Relaxed structures from a DFT study of these cases:
- HfCl4 adsorbed on a full inhibitor layer of trimethylamine (bound by NMe3 → C3H8N* + ½ H2; 3.2 per nm²) on bare Ru(0001)
- the reaction HfCl4 → HfCl3* + Cl* at a full inhibitor layer of trimethylamine (bound by NMe3 → C3H8N* + ½ H2; 3.2 per nm²) on bare Ru(0001)
- the reaction [C3H8N]* + HfCl4 → Cl* + [C3H8N]HfCl3* at a full inhibitor layer of trimethylamine (bound by NMe3 → C3H8N* + ½ H2; 3.2 per nm²) on bare Ru(0001)
- HfCl4 adsorbed on a full inhibitor layer of trimethylamine (bound by NMe3 → C3H8N* + ½ H2; 3.2 per nm²), less one molecule per cell, on bare Ru(0001)
- the reaction HfCl4 → HfCl3* + Cl* at a full inhibitor layer of trimethylamine (bound by NMe3 → C3H8N* + ½ H2; 3.2 per nm²), less one molecule per cell, on bare Ru(0001)

They can include metastable forms and reference structures, such as a clean host or a free molecule. Learned potentials proposed many of the starting structures, and made any amorphous part.

A slab (C12H32N4Ru100), relaxed in r2SCAN+rVV10 with the first 50 atoms held:
148
Lattice="13.485 0 0 -6.7425 11.6784 0 0 0 25" pbc="T T F"
Ru 0 1.557 6
Ru 2.697 1.557 6
Ru 5.394 1.557 6
Ru 8.091 1.557 6
Ru 10.788 1.557 6
Ru -1.349 3.893 6
Ru 1.348 3.893 6
Ru 4.045 3.893 6
Ru 6.742 3.893 6
Ru 9.439 3.893 6
Ru -2.697 6.229 6
Ru 0 6.229 6
Ru 2.697 6.229 6
Ru 5.394 6.229 6
Ru 8.091 6.229 6
Ru -4.046 8.564 6
Ru -1.349 8.564 6
Ru 1.348 8.564 6
Ru 4.045 8.564 6
Ru 6.742 8.564 6
Ru -5.394 10.9 6
Ru -2.697 10.9 6
Ru 0 10.9 6
Ru 2.697 10.9 6
Ru 5.394 10.9 6
Ru 1.348 0.779 8.126
Ru 4.045 0.779 8.126
Ru 6.742 0.779 8.126
Ru 9.439 0.779 8.126
Ru 12.136 0.779 8.126
Ru 0 3.114 8.126
Ru 2.697 3.114 8.126
Ru 5.394 3.114 8.126
Ru 8.091 3.114 8.126
Ru 10.788 3.114 8.126
Ru -1.349 5.45 8.126
Ru 1.348 5.45 8.126
Ru 4.045 5.45 8.126
Ru 6.742 5.45 8.126
Ru 9.439 5.45 8.126
Ru -2.697 7.786 8.126
Ru 0 7.786 8.126
Ru 2.697 7.786 8.126
Ru 5.394 7.786 8.126
Ru 8.091 7.786 8.126
Ru -4.046 10.121 8.126
Ru -1.349 10.121 8.126
Ru 1.348 10.121 8.126
Ru 4.045 10.121 8.126
Ru 6.742 10.121 8.126
Ru 8.084 1.542 10.24
Ru -0.015 1.556 10.242
Ru 5.397 1.551 10.232
Ru 10.779 1.559 10.243
Ru 4.043 3.885 10.24
Ru 6.74 3.892 10.24
Ru -2.697 6.239 10.249
Ru 8.096 6.223 10.247
Ru -4.033 8.568 10.244
Ru -1.337 8.567 10.229
Ru 4.047 8.562 10.25
Ru -5.394 10.891 10.246
Ru -0.005 10.902 10.239
Ru 5.392 10.905 10.248
Ru 2.699 1.566 10.259
Ru -1.36 3.885 10.255
Ru 1.348 3.889 10.251
Ru 9.439 3.894 10.267
Ru 0.001 6.24 10.258
Ru 2.696 6.235 10.256
Ru 5.395 6.237 10.256
Ru 1.349 8.555 10.26
Ru 6.736 8.562 10.268
Ru -2.694 10.892 10.253
Ru 2.703 10.901 10.253
Ru 4.063 0.738 12.283
Ru 1.329 0.796 12.301
Ru 8.069 3.094 12.311
Ru 10.831 3.112 12.29
Ru -0.029 3.161 12.291
Ru 5.338 3.175 12.33
Ru -1.315 5.436 12.288
Ru 1.314 5.476 12.292
Ru 4.06 5.456 12.328
Ru 6.75 5.477 12.273
Ru -0.001 7.789 12.306
Ru 2.69 7.802 12.311
Ru 5.372 7.771 12.297
Ru 8.114 7.79 12.315
Ru -1.353 10.134 12.303
Ru 1.34 10.08 12.287
Ru 4.028 10.096 12.286
Ru 6.729 10.107 12.337
Ru -4 10.16 12.287
Ru 6.744 0.818 12.358
Ru 9.447 0.751 12.352
Ru 12.203 0.783 12.367
Ru 2.684 3.113 12.354
Ru 9.47 5.432 12.351
Ru -2.747 7.803 12.363
C 7.59 1.661 14.135
C 4.525 3.993 14.149
C -3.89 7.414 14.148
C -0.143 0.408 14.152
H 0.944 0.765 14.211
H 7.863 2.78 14.191
H 4.287 5.112 14.234
H 8.5 7.735 14.223
N 8.83 0.925 14.496
N 3.262 3.286 14.496
N 9.603 5.972 14.507
N 6.647 10.64 14.496
H 4.249 1.425 14.611
H -1.78 5.997 14.634
H 4.56 10.547 14.588
H 1.014 10.792 14.612
H 10.01 2.626 14.816
H 2.16 5.047 14.84
H 7.531 5.841 14.841
H -4.76 10.543 14.82
H 6.842 1.604 14.943
H 5.279 3.887 14.949
H -3.431 8.03 14.94
H 12.894 1.001 14.967
C 3.561 2.038 15.208
C -2.639 5.633 15.21
C 5.423 10.224 15.183
C 1.737 11.365 15.207
C 9.73 1.713 15.348
C 2.36 4.094 15.335
H -2.558 4.553 15.328
H 5.401 9.139 15.278
C -5.689 10.306 15.349
H 2.642 1.482 15.382
C 8.465 5.602 15.36
H 2.625 10.762 15.374
H 1.415 3.562 15.458
H 10.634 1.139 15.55
H 8.494 4.531 15.561
H 7.778 9.242 15.58
H 4.041 2.266 16.172
H -2.624 6.12 16.196
H 5.366 10.695 16.177
H 1.269 11.612 16.171
H 9.232 1.968 16.296
H 2.82 4.278 16.317
H 8.51 6.155 16.31
H -5.736 10.882 16.285

A slab (C12Cl4H32HfN4Ru100), relaxed in r2SCAN+rVV10 with the first 50 atoms held:
153
Lattice="13.485 0 0 -6.7425 11.6784 0 0 0 25" pbc="T T F"
Ru 0 1.557 6
Ru 2.697 1.557 6
Ru 5.394 1.557 6
Ru 8.091 1.557 6
Ru 10.788 1.557 6
Ru -1.349 3.893 6
Ru 1.348 3.893 6
Ru 4.045 3.893 6
Ru 6.742 3.893 6
Ru 9.439 3.893 6
Ru -2.697 6.229 6
Ru 0 6.229 6
Ru 2.697 6.229 6
Ru 5.394 6.229 6
Ru 8.091 6.229 6
Ru -4.046 8.564 6
Ru -1.349 8.564 6
Ru 1.348 8.564 6
Ru 4.045 8.564 6
Ru 6.742 8.564 6
Ru -5.394 10.9 6
Ru -2.697 10.9 6
Ru 0 10.9 6
Ru 2.697 10.9 6
Ru 5.394 10.9 6
Ru 1.348 0.779 8.126
Ru 4.045 0.779 8.126
Ru 6.742 0.779 8.126
Ru 9.439 0.779 8.126
Ru 12.136 0.779 8.126
Ru 0 3.114 8.126
Ru 2.697 3.114 8.126
Ru 5.394 3.114 8.126
Ru 8.091 3.114 8.126
Ru 10.788 3.114 8.126
Ru -1.349 5.45 8.126
Ru 1.348 5.45 8.126
Ru 4.045 5.45 8.126
Ru 6.742 5.45 8.126
Ru 9.439 5.45 8.126
Ru -2.697 7.786 8.126
Ru 0 7.786 8.126
Ru 2.697 7.786 8.126
Ru 5.394 7.786 8.126
Ru 8.091 7.786 8.126
Ru -4.046 10.121 8.126
Ru -1.349 10.121 8.126
Ru 1.348 10.121 8.126
Ru 4.045 10.121 8.126
Ru 6.742 10.121 8.126
Ru -0.013 1.548 10.246
Ru 5.395 1.55 10.22
Ru 8.096 1.568 10.239
Ru 10.785 1.56 10.237
Ru 4.044 3.883 10.237
Ru 6.756 3.89 10.231
Ru 9.438 3.891 10.242
Ru 8.104 6.229 10.239
Ru -4.028 8.577 10.23
Ru 1.351 8.567 10.231
Ru 5.391 10.905 10.248
Ru 2.698 1.568 10.264
Ru -1.357 3.888 10.252
Ru 1.362 3.878 10.259
Ru -2.697 6.23 10.266
Ru -0.017 6.248 10.262
Ru 2.695 6.233 10.266
Ru 5.393 6.235 10.251
Ru -1.347 8.56 10.286
Ru 4.052 8.555 10.26
Ru 6.732 8.562 10.258
Ru -5.388 10.891 10.251
Ru -2.699 10.88 10.262
Ru -0.005 10.885 10.274
Ru 2.705 10.901 10.254
Ru 1.334 0.784 12.297
Ru 4.035 0.77 12.262
Ru 6.754 0.81 12.285
Ru 9.457 0.754 12.336
Ru -0.025 3.131 12.291
Ru 10.783 3.101 12.279
Ru 5.363 3.168 12.3
Ru -1.343 5.428 12.311
Ru 1.341 5.432 12.275
Ru 4.067 5.447 12.318
Ru 9.399 5.412 12.347
Ru 6.76 5.467 12.26
Ru 2.733 7.816 12.303
Ru 5.382 7.774 12.289
Ru 8.087 7.823 12.276
Ru 1.384 10.107 12.274
Ru 4.037 10.104 12.281
Ru 6.734 10.104 12.34
Ru -4.036 10.152 12.285
Ru 12.195 0.769 12.354
Ru 2.726 3.108 12.378
Ru 8.089 3.052 12.364
Ru 0.076 7.767 12.389
Ru -1.368 10.181 12.409
Ru -2.804 7.731 12.472
C -0.147 0.422 14.146
C 4.657 3.961 14.139
H 0.939 0.785 14.203
H 6.885 1.203 14.192
C 7.798 1.895 14.151
H 4.408 5.08 14.212
H 8.535 7.911 14.183
Cl -0.101 4.574 14.266
C -3.946 7.381 14.286
H 4.361 1.39 14.446
N 8.96 1.025 14.482
N 9.205 5.943 14.515
H 7.105 6.256 14.465
N 6.651 10.658 14.504
N 3.415 3.264 14.555
Hf -1.418 8.2 14.572
H 4.564 10.529 14.596
H 10.365 2.573 14.662
Cl 1.047 7.91 14.699
H 1.067 10.951 14.682
H -4.753 10.567 14.829
H 5.432 3.879 14.923
H -0.586 1.024 14.959
H 7.555 2.562 14.997
Cl -1.655 10.567 14.95
C 3.743 1.965 15.147
H -2.327 5.381 15.069
C 7.866 5.787 15.11
H 7.647 4.725 15.219
H 2.442 5.027 15.172
C 5.433 10.233 15.195
C 9.975 1.739 15.253
H -3.683 7.834 15.28
H 5.428 9.148 15.304
C 1.807 11.516 15.252
H 2.833 1.413 15.373
C 10.141 5.296 15.44
C -5.683 10.349 15.365
H 2.668 10.878 15.441
H 10.798 1.064 15.478
H 9.881 4.246 15.508
C 2.703 4.051 15.577
H 7.78 9.293 15.636
H 1.793 3.532 15.875
H 4.331 2.101 16.067
H 7.83 6.272 16.096
H 8.098 0.142 16.206
H 9.544 2.116 16.193
H 5.368 10.711 16.185
H -5.724 10.953 16.282
H 10.077 5.757 16.43
H 3.354 4.178 16.452
Cl -1.538 7.6 16.935

A slab (C12Cl4H32HfN4Ru100), relaxed in r2SCAN+rVV10 with the first 50 atoms held:
153
Lattice="13.485 0 0 -6.7425 11.6784 0 0 0 25" pbc="T T F"
Ru 0 1.557 6
Ru 2.697 1.557 6
Ru 5.394 1.557 6
Ru 8.091 1.557 6
Ru 10.788 1.557 6
Ru -1.349 3.893 6
Ru 1.348 3.893 6
Ru 4.045 3.893 6
Ru 6.742 3.893 6
Ru 9.439 3.893 6
Ru -2.697 6.229 6
Ru 0 6.229 6
Ru 2.697 6.229 6
Ru 5.394 6.229 6
Ru 8.091 6.229 6
Ru -4.046 8.564 6
Ru -1.349 8.564 6
Ru 1.348 8.564 6
Ru 4.045 8.564 6
Ru 6.742 8.564 6
Ru -5.394 10.9 6
Ru -2.697 10.9 6
Ru 0 10.9 6
Ru 2.697 10.9 6
Ru 5.394 10.9 6
Ru 1.348 0.779 8.126
Ru 4.045 0.779 8.126
Ru 6.742 0.779 8.126
Ru 9.439 0.779 8.126
Ru 12.136 0.779 8.126
Ru 0 3.114 8.126
Ru 2.697 3.114 8.126
Ru 5.394 3.114 8.126
Ru 8.091 3.114 8.126
Ru 10.788 3.114 8.126
Ru -1.349 5.45 8.126
Ru 1.348 5.45 8.126
Ru 4.045 5.45 8.126
Ru 6.742 5.45 8.126
Ru 9.439 5.45 8.126
Ru -2.697 7.786 8.126
Ru 0 7.786 8.126
Ru 2.697 7.786 8.126
Ru 5.394 7.786 8.126
Ru 8.091 7.786 8.126
Ru -4.046 10.121 8.126
Ru -1.349 10.121 8.126
Ru 1.348 10.121 8.126
Ru 4.045 10.121 8.126
Ru 6.742 10.121 8.126
Ru -0.011 1.544 10.247
Ru 8.088 1.545 10.235
Ru 5.4 1.553 10.225
Ru 10.788 1.558 10.236
Ru 4.044 3.892 10.242
Ru 6.749 3.898 10.23
Ru 2.69 6.233 10.247
Ru 8.1 6.22 10.241
Ru -4.032 8.58 10.232
Ru -5.389 10.892 10.25
Ru -0.001 10.889 10.236
Ru 2.706 10.897 10.249
Ru 5.393 10.905 10.245
Ru 2.701 1.575 10.272
Ru -1.362 3.884 10.252
Ru 1.361 3.878 10.258
Ru 9.441 3.891 10.262
Ru -2.698 6.232 10.265
Ru 5.397 6.228 10.259
Ru -0.013 6.251 10.269
Ru -1.344 8.561 10.289
Ru 1.341 8.561 10.254
Ru 4.048 8.556 10.255
Ru 6.733 8.563 10.256
Ru -2.704 10.877 10.258
Ru 9.471 0.745 12.337
Ru 1.34 0.782 12.297
Ru 4.048 0.761 12.263
Ru 6.811 0.823 12.313
Ru -0.019 3.129 12.286
Ru 5.36 3.116 12.316
Ru 8.084 3.085 12.305
Ru 10.794 3.101 12.284
Ru -1.348 5.42 12.3
Ru 1.344 5.437 12.274
Ru 4.063 5.496 12.286
Ru 6.722 5.462 12.275
Ru 2.738 7.809 12.29
Ru 5.38 7.769 12.292
Ru 8.083 7.794 12.288
Ru -4.045 10.146 12.289
Ru 1.382 10.108 12.272
Ru 4.031 10.096 12.276
Ru 6.734 10.108 12.339
Ru 12.199 0.767 12.358
Ru 2.75 3.152 12.382
Ru 9.427 5.414 12.352
Ru 0.067 7.778 12.413
Ru -1.355 10.208 12.399
Ru -2.81 7.75 12.47
C 7.651 1.611 14.128
H 8.383 7.773 14.145
C -0.158 0.409 14.151
H 0.922 0.771 14.208
H 7.922 2.723 14.205
C -4.017 7.383 14.236
Cl -0.007 4.512 14.271
C 4.787 2.922 14.354
N 8.888 0.87 14.48
H 3.973 5.377 14.499
N 9.325 5.927 14.529
N 6.645 10.645 14.502
H 1.092 10.728 14.535
N 3.375 3.339 14.551
H 7.209 5.954 14.621
Hf -1.63 8.529 14.584
H 4.562 10.524 14.592
H 4.873 1.886 14.683
H 10.101 2.537 14.815
H -4.761 10.56 14.831
Cl -1.742 10.962 14.794
H 6.902 1.524 14.931
Cl 0.651 7.774 14.869
H 12.878 1.007 14.962
H 5.448 3.534 14.984
H -2.112 5.784 14.975
H 2.761 1.418 15.123
C 3.351 4.698 15.111
H 2.339 5.089 15.156
C 8.064 5.635 15.233
H -3.834 7.909 15.207
C 5.427 10.218 15.192
C 1.791 11.296 15.159
H 5.417 9.132 15.292
H 2.678 10.696 15.342
C 9.785 1.64 15.351
H 10.429 4.368 15.403
H 7.992 4.563 15.414
C -3.065 5.456 15.388
C -5.69 10.334 15.364
C 2.681 2.44 15.491
H 10.67 1.046 15.578
H 1.631 2.724 15.561
H 7.777 9.278 15.629
H 3.795 4.685 16.116
H 1.285 11.513 16.11
H 8.037 6.169 16.193
H 5.363 10.69 16.184
H 9.273 1.915 16.284
H -5.732 10.933 16.284
H -3.175 5.848 16.404
H 3.15 2.503 16.482
Cl -2.132 8.357 16.987

A slab (C12H32N4Ru100), relaxed in r2SCAN+rVV10 with the first 50 atoms held:
148
Lattice="13.485 0 0 -6.7425 11.6784 0 0 0 25" pbc="T T F"
Ru 0 1.557 6
Ru 2.697 1.557 6
Ru 5.394 1.557 6
Ru 8.091 1.557 6
Ru 10.788 1.557 6
Ru -1.349 3.893 6
Ru 1.348 3.893 6
Ru 4.045 3.893 6
Ru 6.742 3.893 6
Ru 9.439 3.893 6
Ru -2.697 6.229 6
Ru 0 6.229 6
Ru 2.697 6.229 6
Ru 5.394 6.229 6
Ru 8.091 6.229 6
Ru -4.046 8.564 6
Ru -1.349 8.564 6
Ru 1.348 8.564 6
Ru 4.045 8.564 6
Ru 6.742 8.564 6
Ru -5.394 10.9 6
Ru -2.697 10.9 6
Ru 0 10.9 6
Ru 2.697 10.9 6
Ru 5.394 10.9 6
Ru 1.348 0.779 8.126
Ru 4.045 0.779 8.126
Ru 6.742 0.779 8.126
Ru 9.439 0.779 8.126
Ru 12.136 0.779 8.126
Ru 0 3.114 8.126
Ru 2.697 3.114 8.126
Ru 5.394 3.114 8.126
Ru 8.091 3.114 8.126
Ru 10.788 3.114 8.126
Ru -1.349 5.45 8.126
Ru 1.348 5.45 8.126
Ru 4.045 5.45 8.126
Ru 6.742 5.45 8.126
Ru 9.439 5.45 8.126
Ru -2.697 7.786 8.126
Ru 0 7.786 8.126
Ru 2.697 7.786 8.126
Ru 5.394 7.786 8.126
Ru 8.091 7.786 8.126
Ru -4.046 10.121 8.126
Ru -1.349 10.121 8.126
Ru 1.348 10.121 8.126
Ru 4.045 10.121 8.126
Ru 6.742 10.121 8.126
Ru 8.087 1.544 10.238
Ru -0.013 1.557 10.243
Ru 5.398 1.559 10.242
Ru 10.782 1.558 10.241
Ru 4.038 3.89 10.246
Ru 6.746 3.895 10.236
Ru -2.7 6.237 10.25
Ru 2.691 6.233 10.241
Ru 8.094 6.221 10.248
Ru -4.035 8.563 10.245
Ru -1.339 8.566 10.23
Ru 4.047 8.561 10.248
Ru -5.394 10.891 10.245
Ru -0.005 10.899 10.238
Ru 5.394 10.904 10.246
Ru 2.703 1.572 10.265
Ru -1.36 3.883 10.257
Ru 1.347 3.886 10.257
Ru 9.439 3.89 10.269
Ru 0.001 6.238 10.258
Ru 5.397 6.23 10.261
Ru 1.345 8.556 10.255
Ru 6.736 8.562 10.263
Ru -2.694 10.892 10.261
Ru 2.704 10.898 10.25
Ru 4.081 0.724 12.286
Ru 9.456 0.741 12.348
Ru 1.334 0.796 12.3
Ru 6.761 0.8 12.349
Ru 5.336 3.123 12.339
Ru 8.073 3.084 12.311
Ru 10.834 3.108 12.292
Ru -0.028 3.16 12.299
Ru -1.316 5.436 12.288
Ru 9.467 5.427 12.35
Ru 1.315 5.475 12.288
Ru 4.058 5.5 12.285
Ru 6.717 5.46 12.286
Ru -0.004 7.784 12.304
Ru 2.69 7.797 12.304
Ru 5.372 7.762 12.296
Ru 8.11 7.785 12.313
Ru -1.359 10.127 12.302
Ru 1.34 10.075 12.285
Ru 4.028 10.092 12.282
Ru 6.729 10.107 12.335
Ru -4.005 10.155 12.289
Ru 12.206 0.778 12.364
Ru 2.702 3.151 12.375
Ru -2.749 7.794 12.367
C 7.616 1.619 14.135
C -3.909 7.403 14.143
C -0.167 0.387 14.156
H 0.913 0.737 14.21
H 7.882 2.737 14.198
H 8.485 7.745 14.218
C 4.695 2.88 14.363
N 8.856 0.886 14.494
N 3.278 3.296 14.531
H 3.844 5.344 14.495
N 9.561 5.961 14.506
N 6.629 10.618 14.492
H 4.543 10.512 14.576
H 1.033 10.756 14.603
H 4.764 1.826 14.656
H -1.827 5.967 14.683
H 10.039 2.583 14.824
H 7.477 5.846 14.787
H -4.778 10.523 14.824
H 6.872 1.546 14.943
H -3.44 8.013 14.931
H 12.873 0.974 14.978
H 5.342 3.468 15.031
H 2.179 5.024 15.046
H 2.66 1.379 15.102
C 3.206 4.656 15.075
C -2.702 5.611 15.24
C 5.406 10.191 15.172
C 1.758 11.325 15.2
C 8.396 5.6 15.33
H 5.389 9.105 15.261
C 9.75 1.672 15.355
H 10.854 4.531 15.359
C -5.71 10.29 15.351
H 2.643 10.717 15.37
C 2.555 2.406 15.451
H 1.498 2.681 15.465
H 8.411 4.527 15.529
H 10.65 1.095 15.566
H 7.756 9.226 15.589
H 3.587 4.664 16.108
H -2.709 6.097 16.227
H 5.343 10.656 16.169
H 1.286 11.571 16.162
H 9.244 1.929 16.297
H 8.416 6.15 16.282
H -5.76 10.872 16.283
H 2.976 2.491 16.463
